Relaxed structures: Pnma Nb2C(011) on P21/c Ca3WO6(001)

1 cell of Nb2C(011) on 2 of Ca3WO6(001), with [01-1] along [010]; the film is strained by +0.8% and −0.6% in the plane and +0.1% along its normal. The learned potential PET-MAD placed the film on the substrate, for up to three pairs of terminations. DFT then relaxed up to 6 Å on each side of the interface, with the rest of the substrate held and the rest of the film rigid, and the same atoms of each slab alone.

The interface (20 C, 30 Ca, 40 Nb, 60 O and 10 W atoms), relaxed in r2SCAN+rVV10:
160
Lattice="0 5.8114 0 -11.0363 0 0 0 0 46.08" pbc="T T F"
O -10.364 5.48 6.939
O -4.846 5.48 6.939
Ca -8.356 0.311 7.279
Ca -2.838 0.311 7.279
O -8.647 2.595 7.261
O -3.129 2.595 7.261
Ca -10.784 3.37 7.304
Ca -5.266 3.37 7.304
O -7.267 4.553 8.555
O -1.749 4.553 8.555
O -6.479 1.985 8.738
O -0.961 1.985 8.738
Ca -10.963 0.022 9.067
Ca -5.445 0.022 9.067
W -8.107 2.909 9.061
W -2.589 2.909 9.061
O -9.737 3.881 9.444
O -4.219 3.881 9.444
O -9.005 1.234 9.544
O -3.487 1.234 9.544
O -7.56 3.202 10.889
O -2.042 3.202 10.889
Ca -10.854 2.562 11.015
Ca -5.335 2.562 11.015
Ca -8.279 5.456 11.114
Ca -2.761 5.456 11.114
O -6.073 0.319 11.274
O -0.554 0.319 11.274
O -10.042 4.208 12.491
O -4.524 4.208 12.491
O -9.39 1.016 12.653
O -3.872 1.016 12.653
W -10.963 0 13.058
W -5.445 0 13.058
Ca -8.204 2.906 13.058
Ca -2.686 2.906 13.058
O -7.018 4.796 13.462
O -1.499 4.796 13.462
O -6.365 1.604 13.624
O -0.847 1.604 13.624
O -10.335 5.5 14.852
O -4.817 5.5 14.852
Ca -8.123 0.348 15.001
Ca -2.605 0.348 15.001
Ca -5.549 3.253 15.098
Ca -0.031 3.253 15.098
O -8.856 2.595 15.246
O -3.338 2.595 15.246
O -7.307 4.51 16.475
O -1.789 4.51 16.475
O -6.655 1.89 16.637
O -1.137 1.89 16.637
Ca -10.987 0 17.041
Ca -5.469 0 17.041
W -8.228 2.906 17.041
W -2.71 2.906 17.041
O -9.801 3.922 17.445
O -4.283 3.922 17.445
O -9.149 1.302 17.608
O -3.631 1.302 17.608
O -7.6 3.217 18.836
O -2.082 3.217 18.836
Ca -10.907 2.558 18.985
Ca -5.389 2.558 18.985
Ca -8.333 5.464 19.081
Ca -2.815 5.464 19.081
O -6.122 0.311 19.23
O -0.604 0.311 19.23
O -10.091 4.208 20.458
O -4.573 4.208 20.458
O -9.435 1.024 20.593
O -3.905 1 20.644
W -10.98 0.02 21.017
Ca -8.255 2.889 21.026
Ca -2.761 2.932 20.988
W -5.512 5.799 21.038
O -1.533 4.773 21.366
O -0.915 1.633 21.506
O -7.075 4.81 21.515
O -6.385 1.59 21.624
Ca -2.572 0.364 22.718
O -4.786 5.401 22.79
O -10.485 5.6 22.857
Ca -10.959 3.302 23.054
Ca -6.005 3.316 23.135
O -3.726 2.519 23.165
O -8.758 2.726 23.216
Ca -8.242 0.414 23.262
O -1.311 1.955 24.284
O -1.99 4.559 24.359
W -2.854 2.948 24.686
O -7.299 4.616 24.748
O -6.681 1.875 24.811
Ca -4.944 0.077 24.918
Ca -0.268 0.154 25.239
W -8.489 2.926 25.265
O -9.265 1.15 25.444
O -10.188 3.903 25.404
O -4.258 3.747 25.648
O -3.248 1.408 25.768
Nb -6.255 2.095 26.833
Nb -7.265 5.005 26.793
C -5.388 0.211 27.267
C -8.106 3.12 27.29
Nb -10.03 3.99 27.583
Nb -9.039 1.226 27.706
Nb -3.494 1.125 27.777
Nb -4.512 4.162 27.831
C -10.963 2.182 28.266
C -2.594 5.095 28.303
Nb -0.733 0.263 28.937
Nb -1.735 3.22 28.975
Nb -7.324 3.296 29.221
Nb -6.255 0.407 29.265
C -8.215 1.402 29.788
C -5.37 4.325 29.821
Nb -10.066 2.394 30.361
Nb -4.529 2.426 30.387
Nb -9.053 5.324 30.367
Nb -3.507 5.311 30.416
C -10.932 0.507 30.966
C -2.64 3.411 30.987
Nb -1.789 1.512 31.626
Nb -0.756 4.416 31.625
Nb -7.33 1.646 31.777
Nb -6.278 4.547 31.774
C -5.414 2.651 32.371
C -8.192 5.563 32.368
Nb -10.073 0.745 32.985
Nb -4.553 0.762 33.015
Nb -9.041 3.685 33.01
Nb -3.524 3.666 32.98
C -2.665 1.778 33.62
C -10.924 4.674 33.626
Nb -0.775 2.794 34.256
Nb -1.78 5.698 34.251
Nb -6.282 2.902 34.361
Nb -7.308 5.808 34.36
C -5.416 1.017 35.006
C -8.176 3.923 35.004
Nb -9.055 2.025 35.57
Nb -3.546 2.033 35.618
Nb -10.042 4.939 35.622
Nb -4.533 4.93 35.572
C -2.7 0.133 36.2
C -10.888 3.037 36.202
Nb -0.808 1.148 36.802
Nb -1.745 4.052 36.797
Nb -6.289 1.204 37.001
Nb -7.299 4.111 37.001
C -8.164 2.214 37.646
C -5.424 5.121 37.646
Nb -9.126 0.397 38.113
Nb -4.459 3.305 38.112
Nb -3.518 0.299 38.153
Nb -10.067 3.204 38.151
C -10.864 1.333 38.882
C -2.718 4.24 38.878
Nb -1.728 2.371 39.183
Nb -0.821 5.279 39.184

The strained slab of Pnma Nb2C(011) alone (20 C and 40 Nb atoms), relaxed in r2SCAN+rVV10:
60
Lattice="0 5.8114 0 -11.0363 0 0 0 0 25.6" pbc="T T F"
Nb -6.391 2.072 6.576
Nb -7.265 4.978 6.577
C -5.386 0.211 6.928
C -8.27 3.117 6.929
Nb -9.078 1.264 7.63
Nb -4.578 4.169 7.631
Nb -3.638 1.165 7.703
Nb -10.019 4.071 7.702
C -10.995 2.231 8.097
C -2.66 5.135 8.094
Nb -0.822 0.353 8.765
Nb -1.798 3.259 8.765
Nb -6.348 0.439 8.984
Nb -7.309 3.344 8.984
C -8.242 1.44 9.59
C -5.414 4.345 9.591
Nb -10.088 2.443 10.198
Nb -4.556 2.449 10.192
Nb -3.568 5.349 10.196
Nb -9.101 5.356 10.187
C -10.97 0.545 10.785
C -2.684 3.451 10.784
Nb -1.825 1.558 11.421
Nb -0.792 4.463 11.422
Nb -7.344 1.691 11.548
Nb -6.312 4.596 11.548
C -5.442 2.697 12.173
C -8.22 5.609 12.17
Nb -10.101 0.791 12.787
Nb -4.58 0.808 12.817
Nb -9.069 3.731 12.811
Nb -3.552 3.712 12.782
C -2.693 1.823 13.422
C -10.951 4.72 13.428
Nb -0.803 2.84 14.057
Nb -1.808 5.744 14.052
Nb -7.336 0.043 14.162
Nb -6.31 2.948 14.163
C -5.444 1.063 14.808
C -8.204 3.969 14.806
Nb -9.083 2.071 15.372
Nb -3.573 2.079 15.42
Nb -10.07 4.985 15.424
Nb -4.561 4.976 15.374
C -2.728 0.178 16.002
C -10.916 3.083 16.004
Nb -0.836 1.194 16.604
Nb -1.772 4.098 16.598
Nb -6.317 1.25 16.802
Nb -7.327 4.157 16.802
C -8.192 2.26 17.448
C -5.452 5.167 17.448
Nb -9.153 0.443 17.915
Nb -4.487 3.351 17.913
Nb -3.546 0.345 17.954
Nb -10.095 3.25 17.953
C -10.892 1.379 18.683
C -2.746 4.286 18.68
Nb -1.756 2.417 18.985
Nb -0.849 5.325 18.986

The interface (20 C, 30 Ca, 40 Nb, 60 O and 10 W atoms), relaxed in r2SCAN+rVV10:
160
Lattice="0 5.8114 0 -11.0363 0 0 0 0 46.08" pbc="T T F"
O -10.088 4.418 6.558
O -4.57 4.418 6.558
O -9.401 1.131 7.088
O -3.882 1.131 7.088
Ca -8.244 3.073 7.128
Ca -2.726 3.073 7.128
W -10.748 5.799 7.527
W -5.23 5.799 7.527
O -6.436 1.487 7.721
O -0.918 1.487 7.721
O -6.842 4.713 7.833
O -1.324 4.713 7.833
Ca -7.972 0.414 9.188
Ca -2.454 0.414 9.188
Ca -5.584 3.156 9.248
Ca -0.066 3.156 9.248
O -10.141 5.412 9.198
O -4.623 5.412 9.198
O -8.793 2.666 9.432
O -3.275 2.666 9.432
O -7.238 4.499 10.727
O -1.72 4.499 10.727
O -6.634 1.844 10.808
O -1.116 1.844 10.808
W -8.197 2.919 11.242
W -2.679 2.919 11.242
Ca -10.945 5.791 11.316
Ca -5.427 5.791 11.316
O -9.752 3.922 11.664
O -4.234 3.922 11.664
O -9.1 1.302 11.826
O -3.582 1.302 11.826
O -7.551 3.217 13.054
O -2.033 3.217 13.054
Ca -10.858 2.558 13.203
Ca -5.34 2.558 13.203
Ca -8.284 5.464 13.3
Ca -2.766 5.464 13.3
O -6.073 0.311 13.448
O -0.555 0.311 13.448
O -10.042 4.208 14.677
O -4.524 4.208 14.677
O -9.39 1.016 14.839
O -3.872 1.016 14.839
W -10.963 0 15.243
W -5.445 0 15.243
Ca -8.204 2.906 15.243
Ca -2.686 2.906 15.243
O -7.018 4.796 15.647
O -1.499 4.796 15.647
O -6.365 1.604 15.809
O -0.847 1.604 15.809
O -10.335 5.5 17.038
O -4.817 5.5 17.038
Ca -8.123 0.348 17.187
Ca -2.605 0.348 17.187
Ca -5.549 3.253 17.283
Ca -0.031 3.253 17.283
O -8.856 2.595 17.432
O -3.338 2.595 17.432
O -7.307 4.51 18.66
O -1.789 4.51 18.66
O -6.655 1.89 18.822
O -1.137 1.89 18.822
Ca -10.987 0 19.227
Ca -5.469 0 19.227
W -8.228 2.906 19.227
W -2.71 2.906 19.227
O -9.801 3.922 19.631
O -4.283 3.922 19.631
O -9.149 1.302 19.793
O -3.631 1.302 19.793
Ca -5.408 2.534 21.046
O -7.595 3.221 21.018
O -2.117 3.196 21.039
Ca -10.924 2.574 21.19
Ca -8.306 5.476 21.285
Ca -2.844 5.452 21.275
O -0.601 0.27 21.37
O -6.112 0.381 21.465
O -4.628 4.182 22.42
O -10.088 4.196 22.745
O -9.458 1.06 22.802
O -3.926 0.911 22.976
W -11.032 0.023 23.162
Ca -8.096 2.896 23.228
Ca -2.901 2.872 23.213
W -5.515 5.667 23.266
O -7.23 4.915 23.467
O -1.073 1.563 23.606
O -1.552 4.678 23.599
O -6.286 1.478 24.138
Ca -0.224 3.23 24.858
O -4.851 4.92 24.877
Ca -2.776 0.1 25.024
Ca -8.217 0.44 24.998
O -10.533 5.803 25.056
O -9.041 2.852 25.248
O -3.079 2.077 25.938
Ca -5.211 2.815 25.852
Nb -9.273 3.492 27.047
Nb -10.512 0.573 27.05
C -0.274 2.599 27.441
C -8.508 5.485 27.489
Nb -2.251 1.806 27.747
Nb -1.132 4.475 28.206
Nb -7.67 1.537 28.269
Nb -6.744 4.553 28.337
C -3.078 3.54 28.639
C -5.74 0.608 28.65
Nb -3.899 5.415 29.287
Nb -4.922 2.483 29.367
Nb -10.499 2.333 29.528
Nb -9.471 5.276 29.56
C -0.321 4.24 30.144
C -8.578 1.346 30.172
Nb -1.188 0.358 30.738
Nb -2.201 3.252 30.714
Nb -6.682 0.356 30.777
Nb -7.71 3.25 30.77
C -3.074 5.157 31.324
C -5.819 2.263 31.361
Nb -3.929 1.24 31.989
Nb -4.964 4.156 31.987
Nb -9.451 1.105 32.132
Nb -10.498 4.01 32.111
C -0.329 0.093 32.729
C -8.587 3.005 32.732
Nb -6.697 1.99 33.341
Nb -2.21 4.911 33.346
Nb -1.179 1.972 33.37
Nb -7.726 4.894 33.376
C -3.061 0.983 33.987
C -5.838 3.879 33.981
Nb -3.949 2.862 34.617
Nb -4.954 5.769 34.612
Nb -9.456 2.754 34.722
Nb -10.482 5.659 34.721
C -0.313 1.733 35.365
C -8.589 4.639 35.367
Nb -7.707 0.727 35.934
Nb -1.192 3.631 35.931
Nb -2.179 0.717 35.983
Nb -6.719 3.623 35.979
C -3.026 2.619 36.563
C -5.873 5.524 36.561
Nb -4.918 1.604 37.158
Nb -3.981 4.508 37.163
Nb -10.472 1.546 37.362
Nb -9.462 4.452 37.361
C -8.598 0.535 38.007
C -0.301 3.442 38.007
Nb -7.632 2.351 38.473
Nb -2.205 2.452 38.512
Nb -1.263 5.26 38.474
Nb -6.692 5.357 38.514
C -5.892 1.416 39.239
C -3.002 4.323 39.242
Nb -3.995 0.377 39.545
Nb -4.902 3.285 39.544
